Relaxed surfaces of ThTeF2 (P21/m)

Miller indices refer to the conventional cell with roughly a = 6.3 Å, b = 4.0 Å, c = 7.3 Å, beta = 115.0°. A slab's termination, or an adsorbate's site, needn't be the most stable one. Unless it was free, the lattice is the bulk crystal's, which may come from another functional.

A (100) slab (12 F, 6 Te and 6 Th atoms), relaxed in r2SCAN+rVV10:
24
Lattice="4.1077 0 0 0 7.2468 0 0 0 31.3631" pbc="T T F"
F 3.081 3.474 8.046
Te 1.027 0.753 8.715
Th 1.027 3.829 9.234
F 3.081 5.412 9.407
F 1.027 5.639 10.924
Th 3.081 7.109 10.996
Te 3.081 2.958 11.452
F 1.027 0.446 12.335
F 3.081 6.764 13.42
Te 1.027 4.24 14.391
Th 1.027 0.097 14.762
F 3.081 1.552 14.885
F 1.027 1.859 16.478
Th 3.081 3.314 16.601
Te 3.081 6.418 16.972
F 1.027 3.894 17.944
F 3.081 2.965 19.028
Te 1.027 0.453 19.911
Th 1.027 3.549 20.367
F 3.081 5.019 20.439
F 1.027 5.246 21.956
Th 3.081 6.828 22.129
Te 3.081 2.658 22.648
F 1.027 7.183 23.317

A (001) slab (12 F, 6 Te and 6 Th atoms), relaxed in r2SCAN+rVV10:
24
Lattice="4.1077 0 0 0 6.5552 0 0 0 33.6212" pbc="T T F"
F 1.027 6.216 6.871
F 3.081 4.14 7.914
Th 1.027 5.037 8.582
Te 3.081 0.199 10.195
Te 1.027 3.272 11.134
Th 3.081 5.021 12.846
F 1.027 6.449 12.97
F 3.081 2.699 13.574
F 1.027 4.227 14.109
F 3.081 0.337 14.337
Th 1.027 1.801 14.629
Te 3.081 3.062 16.662
Te 1.027 6.278 16.959
Th 3.081 0.984 18.992
F 1.027 2.448 19.284
F 3.081 5.113 19.512
F 1.027 0.085 20.047
F 3.081 2.891 20.652
Th 1.027 4.319 20.775
Te 3.081 6.068 22.487
Te 1.027 2.585 23.427
Th 3.081 4.303 25.039
F 1.027 5.2 25.707
F 3.081 3.124 26.75

A (100) slab (16 F, 8 Te and 8 Th atoms), relaxed in r2SCAN+rVV10 with the first 12 atoms held:
32
Lattice="4.1077 0 0 0 7.2468 0 0 0 36.961" pbc="T T F"
Th 1.027 0.091 14.769
F 3.081 1.548 14.882
F 1.027 1.862 16.482
Th 3.081 3.32 16.595
Te 3.081 6.418 16.981
F 1.027 3.891 17.955
F 3.081 2.931 19.006
Te 1.027 0.403 19.98
Th 1.027 3.502 20.366
F 3.081 4.959 20.479
F 1.027 5.273 22.079
Th 3.081 6.731 22.193
F 3.081 3.469 8.051
Te 1.027 0.746 8.72
Th 1.027 3.823 9.238
F 3.081 5.405 9.413
F 1.027 5.632 10.93
Th 3.081 7.102 11.003
Te 3.081 2.951 11.456
F 1.027 0.44 12.341
F 3.081 6.757 13.426
Te 1.027 4.239 14.387
Te 3.081 2.583 22.574
F 1.027 0.065 23.535
F 3.081 6.381 24.62
Te 1.027 3.871 25.505
F 3.081 1.19 26.031
Th 1.027 6.967 25.958
F 1.027 1.416 27.548
Th 3.081 2.999 27.723
Te 3.081 6.076 28.241
F 1.027 3.353 28.911
